Relaxed crystal structures

CrF2 (P21/c), relaxed in PBE:
{"group": "P2_1/c", "cell": {"a": 3.735, "b": 4.699, "c": 5.515, "beta": 120.19}, "sites": [["Cr", "2a", 0, 0, 0], ["F", "4e", 0.2297, 0.2038, 0.7939]]}

Cr3O2F4 (P42/mnm), relaxed in PBE:
{"group": "P4_2/mnm", "cell": {"a": 4.657, "c": 9.36}, "sites": [["Cr", "2a", 0, 0, 0], ["Cr", "4e", 0, 0, 0.3519], ["O", "4f", 0.3007, 0.3007, 0], ["F", "8j", 0.3042, 0.3042, 0.3242]]}

KCrF3 (P3121), relaxed in PBE:
{"group": "P3_121", "cell": {"a": 5.983, "c": 7.324}, "sites": [["Cr", "3a", 0.3181, 0, "1/3"], ["K", "3b", 0.3429, 0, "5/6"], ["F", "3b", 0.8579, 0, "5/6"], ["F", "6c", 0.1325, 0.6169, 0.4975]]}

KNaCr2F6 (P21), relaxed in PBE:
{"group": "P2_1", "cell": {"a": 5.559, "b": 5.734, "c": 9.318, "beta": 89.9}, "sites": [["Cr", "2a", 0.2724, 0, 0.7262], ["Cr", "2a", 0.7659, 0.4963, 0.7183], ["K", "2a", 0.7283, 0.021, -0.0013], ["Na", "2a", 0.7738, 0.9462, 0.5129], ["F", "2a", 0.8146, 0.4696, 0.072], ["F", "2a", 0.6261, 0.5492, 0.4748], ["F", "2a", 0.5054, 0.2973, 0.7917], ["F", "2a", 0.0371, 0.6976, 0.654], ["F", "2a", 0.9721, 0.2171, 0.6778], ["F", "2a", 0.5721, 0.7806, 0.7632]]}

KNaCr2F6 (Pc), relaxed in PBE:
{"group": "Pn", "cell": {"a": 5.698, "b": 5.798, "c": 8.719, "beta": 88.74}, "sites": [["Cr", "2a", 0.5, 0.7454, 0], ["Cr", "2a", -0.0098, 0.2437, -0.0008], ["K", "2a", 0.9856, 0.7794, 0.2477], ["Na", "2a", 0.0167, 0.7016, 0.76], ["F", "2a", 0.1041, 0.2329, 0.2832], ["F", "2a", 0.9311, 0.2941, 0.7201], ["F", "2a", 0.7102, 0.0485, 0.0579], ["F", "2a", 0.252, 0.4669, 0.9513], ["F", "2a", 0.1902, 0.9632, 0.9538], ["F", "2a", 0.7805, 0.5122, 0.0393]]}

CrSF (Imma), relaxed in PBE:
{"group": "Imma", "cell": {"a": 6.621, "b": 6.882, "c": 8.781}, "sites": [["Cr", "4a", 0, 0, 0], ["Cr", "4c", 0.25, 0.25, 0.25], ["S", "8i", 0.247, 0.25, 0.9818], ["F", "8h", 0, 0.0672, 0.2284]]}
